Relaxed crystal structures

Cs2KAl3F12 (R-3m), relaxed in r2SCAN:
{"group": "R-3m", "cell": {"a": 7.07, "c": 18.755}, "sites": [["Cs", "6c", 0, 0, 0.383], ["K", "3a", 0, 0, 0], ["Al", "9d", 0.5, 0, 0.5], ["F", "18h", 0.1244, 0.8756, 0.1596], ["F", "18h", 0.154, 0.846, 0.7402]]}

Cs2NaAl3F12 (R-3m), relaxed in r2SCAN:
{"group": "R-3m", "cell": {"a": 7.025, "c": 18.222}, "sites": [["Cs", "6c", 0, 0, 0.3786], ["Na", "3a", 0, 0, 0], ["Al", "9d", 0.5, 0, 0.5], ["F", "18h", 0.1251, 0.8749, 0.173], ["F", "18h", 0.1789, 0.8211, 0.7372]]}

CsAl2F6 (R-3m), relaxed in r2SCAN:
{"group": "R-3m", "cell": {"a": 7.049, "c": 19.017}, "sites": [["Cs", "6c", 0, 0, 0.3824], ["Al", "3a", 0, 0, 0], ["Al", "9d", 0.5, 0, 0.5], ["F", "18h", 0.1248, 0.8752, 0.1617], ["F", "18h", 0.1566, 0.8434, 0.7409]]}

Cs2LiAlF6 (R-3m), relaxed in r2SCAN:
{"group": "R-3m", "cell": {"a": 6.102, "c": 28.661}, "sites": [["Cs", "6c", 0, 0, 0.1282], ["Cs", "6c", 0, 0, 0.2837], ["Li", "6c", 0, 0, 0.407], ["Al", "3a", 0, 0, 0], ["Al", "3b", 0, 0, 0.5], ["F", "18h", 0.1352, 0.8648, 0.4611], ["F", "18h", 0.1892, 0.8108, 0.6304]]}

Cs2LiAlF6 (R-3m), relaxed in PBEsol:
{"group": "R-3m", "cell": {"a": 6.061, "c": 28.662}, "sites": [["Cs", "6c", 0, 0, 0.128], ["Cs", "6c", 0, 0, 0.2838], ["Li", "6c", 0, 0, 0.4066], ["Al", "3a", 0, 0, 0], ["Al", "3b", 0, 0, 0.5], ["F", "18h", 0.1368, 0.8632, 0.461], ["F", "18h", 0.1877, 0.8123, 0.6302]]}

Cs2LiAlF6 (R-3m), relaxed in r2SCAN:
{"group": "R-3m", "cell": {"a": 6.101, "c": 29.14}, "sites": [["Cs", "6c", 0, 0, 0.1318], ["Cs", "6c", 0, 0, 0.2876], ["Al", "6c", 0, 0, 0.4124], ["Li", "3a", 0, 0, 0], ["Li", "3b", 0, 0, 0.5], ["F", "18h", 0.135, 0.865, 0.4522], ["F", "18h", 0.1445, 0.8555, 0.6217]]}

Cs2CuAlF6 (R-3m), relaxed in r2SCAN:
{"group": "R-3m", "cell": {"a": 6.136, "c": 29.291}, "sites": [["Cs", "6c", 0, 0, 0.1279], ["Cs", "6c", 0, 0, 0.2813], ["Cu", "6c", 0, 0, 0.3996], ["Al", "3a", 0, 0, 0], ["Al", "3b", 0, 0, 0.5], ["F", "18h", 0.1371, 0.8629, 0.4629], ["F", "18h", 0.1913, 0.8087, 0.6311]]}

Cs3Al2F9 (R-3m), relaxed in r2SCAN:
{"group": "R-3m", "cell": {"a": 5.912, "c": 22.437}, "sites": [["Cs", "3a", 0, 0, 0], ["Cs", "6c", 0, 0, 0.2047], ["Al", "6c", 0, 0, 0.3853], ["F", "9e", 0.5, 0, 0], ["F", "18h", 0.1889, 0.8111, 0.0928]]}
